Relaxed structures: CdSe/Cd0.6875Mg0.3125Se on Zn0.125Cd0.875Se(001)

Each layer is strained to the substrate's lattice, and an alloy is one quasirandom cell.

A superlattice of the two layers (Cd42Mg6Se48), relaxed in r2SCAN:
96
Lattice="8.5659 0 0 0 8.5659 0 0 0 36.7693" pbc="T T T"
Cd 0.002 0.002 0.789
Cd 4.281 0.002 0.794
Cd 0.001 4.283 0.775
Cd 4.281 4.282 0.787
Se 2.14 0.001 2.34
Se 6.426 0 2.337
Se 2.137 4.282 2.333
Se 6.428 4.283 2.33
Cd 2.14 2.143 3.884
Cd 6.426 2.143 3.881
Cd 2.141 6.423 3.883
Cd 6.426 6.423 3.881
Se -0.001 2.141 5.432
Se 4.284 2.142 5.43
Se 0 6.425 5.432
Se 4.284 6.424 5.43
Cd 0 0 6.979
Cd 4.283 0 6.978
Cd 0 4.283 6.978
Cd 4.283 4.283 6.977
Se 2.142 0 8.528
Se 6.425 0 8.529
Se 2.142 4.283 8.526
Se 6.425 4.283 8.526
Cd 2.14 2.143 10.075
Cd 6.426 2.143 10.075
Cd 2.14 6.423 10.075
Cd 6.426 6.423 10.075
Se 0 2.147 11.627
Se 4.283 2.145 11.622
Se 0 6.419 11.627
Se 4.283 6.421 11.622
Cd 0 0 13.168
Cd 4.283 0 13.163
Cd 0 4.283 13.186
Cd 4.283 4.283 13.175
Se 2.144 0 14.711
Se 6.423 0 14.712
Se 2.148 4.282 14.733
Se 6.418 4.282 14.733
Cd 2.156 2.132 16.27
Cd 6.411 2.132 16.272
Cd 2.157 6.433 16.268
Cd 6.41 6.433 16.269
Se 0.001 2.134 17.8
Se 4.282 2.082 17.842
Se 0.001 6.43 17.799
Se 4.283 6.487 17.844
Mg 4.28 0.003 19.345
Cd 0.004 4.282 19.331
Cd 4.286 4.285 19.311
Cd 8.564 8.564 19.356
Se 2.199 0.002 20.839
Se 6.363 0.004 20.834
Se 2.149 4.278 20.869
Se 6.422 4.275 20.864
Cd 2.16 2.133 22.41
Cd 6.409 2.132 22.407
Cd 2.16 6.431 22.399
Cd 6.407 6.429 22.388
Se 0 2.14 23.936
Se 8.56 6.427 23.914
Se 4.286 2.19 23.987
Se 4.29 6.366 23.968
Cd 4.299 8.555 25.449
Mg 4.292 4.286 25.46
Cd 8.551 4.292 25.479
Cd 8.553 8.559 25.47
Se 2.202 4.336 26.942
Se 6.421 0.001 27.031
Se 6.359 4.292 26.986
Se 2.148 8.502 26.983
Cd 2.164 2.145 28.432
Mg 6.404 2.158 28.413
Mg 2.162 6.408 28.448
Mg 6.403 6.419 28.432
Se 8.562 6.418 29.819
Se 4.345 2.089 29.936
Se 8.51 2.149 29.866
Se 4.286 6.484 29.889
Cd 4.293 4.299 31.392
Cd 8.562 4.297 31.399
Mg 4.286 8.558 31.407
Cd 8.556 8.553 31.391
Se 2.186 0 32.875
Se 2.144 4.286 32.929
Se 6.427 4.291 32.949
Se 6.373 8.559 32.893
Cd 2.146 2.126 34.451
Cd 6.421 2.125 34.458
Cd 2.147 6.443 34.455
Cd 6.42 6.442 34.472
Se 0.003 2.135 35.998
Se 4.281 2.138 36.011
Se 0.005 6.433 36.003
Se 4.278 6.429 36.018
